Relaxed structures: GaAs0.875Sb0.125/In0.3125Ga0.6875P on GaAs(001)

Each layer is strained to the substrate's lattice, and an alloy is one quasirandom cell.

A superlattice of the two layers (As21Ga39In9P24Sb3), relaxed in r2SCAN:
96
Lattice="7.9917 0 0 0 7.9917 0 0 0 33.8008" pbc="T T T"
Ga 0.118 4.013 0.724
Ga 3.882 4.013 0.736
Ga 0.04 7.975 0.764
Ga 3.964 7.974 0.805
Sb 5.997 4.001 2.193
As 1.994 7.969 2.24
As 6.004 7.989 2.178
As 1.999 4.019 2.253
Ga 2.006 1.993 3.627
Ga 5.988 1.908 3.68
Ga 1.997 6.001 3.679
Ga 5.998 6.087 3.697
As 0.011 1.982 5.039
As 3.987 1.981 5.081
As 0.003 6.011 5.096
As 3.995 6.011 5.097
Ga 0.01 0.029 6.477
Ga 3.989 0.003 6.512
Ga 4.003 3.993 6.496
Ga 7.988 3.97 6.455
As 1.98 0.022 7.884
As 6.015 0.02 7.895
As 1.977 3.978 7.89
As 6.018 3.975 7.898
Ga 1.914 6.014 9.249
Ga 1.989 1.981 9.327
Ga 6.002 1.994 9.349
Ga 6.091 5.996 9.272
As 3.982 1.969 10.744
As 0.012 1.973 10.763
As 0.02 6.024 10.765
Sb 3.989 6.008 10.759
Ga 0.071 3.993 12.122
Ga 3.899 3.888 12.198
Ga 7.989 0.011 12.251
Ga 4 0.091 12.293
As 1.969 3.965 13.64
As 2.003 0.031 13.681
As 5.987 0.031 13.714
Sb 5.999 3.978 13.664
Ga 2.014 5.979 15.032
Ga 1.99 2.014 15.119
Ga 5.993 1.939 15.225
Ga 5.959 6.067 15.168
As 0.037 6.013 16.44
As 0.027 1.977 16.542
As 3.938 5.923 16.542
As 3.963 2.08 16.589
In 0.026 4.032 18.092
Ga 3.959 4.023 18.091
In 0.062 7.953 18.133
In 3.935 7.977 18.112
P 5.892 4.093 19.457
P 5.989 7.89 19.547
P 2.087 3.999 19.582
P 2.005 0 19.719
In 5.979 2.016 20.906
Ga 5.97 5.973 20.886
Ga 2.017 2.024 20.966
Ga 2.018 5.968 20.953
P 4.022 5.985 22.248
P 7.964 5.97 22.216
P 0.082 2.009 22.329
P 3.916 2 22.356
Ga 4.002 4.025 23.593
Ga 7.985 4.024 23.586
Ga 3.999 7.955 23.59
Ga 7.987 7.952 23.584
P 1.997 4.097 24.85
P 5.978 0.001 24.932
P 5.993 3.993 24.908
P 2.009 7.885 24.873
Ga 2.013 5.975 26.242
Ga 5.979 5.974 26.239
In 2.017 2.011 26.265
Ga 5.977 2.018 26.258
P 0.008 5.987 27.497
P 7.887 1.998 27.62
P 3.987 5.901 27.583
P 4.1 2.101 27.704
In 0.002 4.036 29.084
Ga 4.003 4.042 29.073
In 7.982 7.946 29.069
In 4.013 7.958 29.06
P 2.1 3.999 30.522
P 5.897 4.119 30.49
P 2.005 0.003 30.574
P 5.994 7.876 30.589
Ga 2.024 1.995 31.863
In 5.978 2.027 31.907
Ga 2.027 6.001 31.858
Ga 5.972 5.973 31.942
P 0.037 5.986 33.197
P 3.965 6.006 33.241
P 0.125 2.003 33.267
P 3.878 1.985 33.31
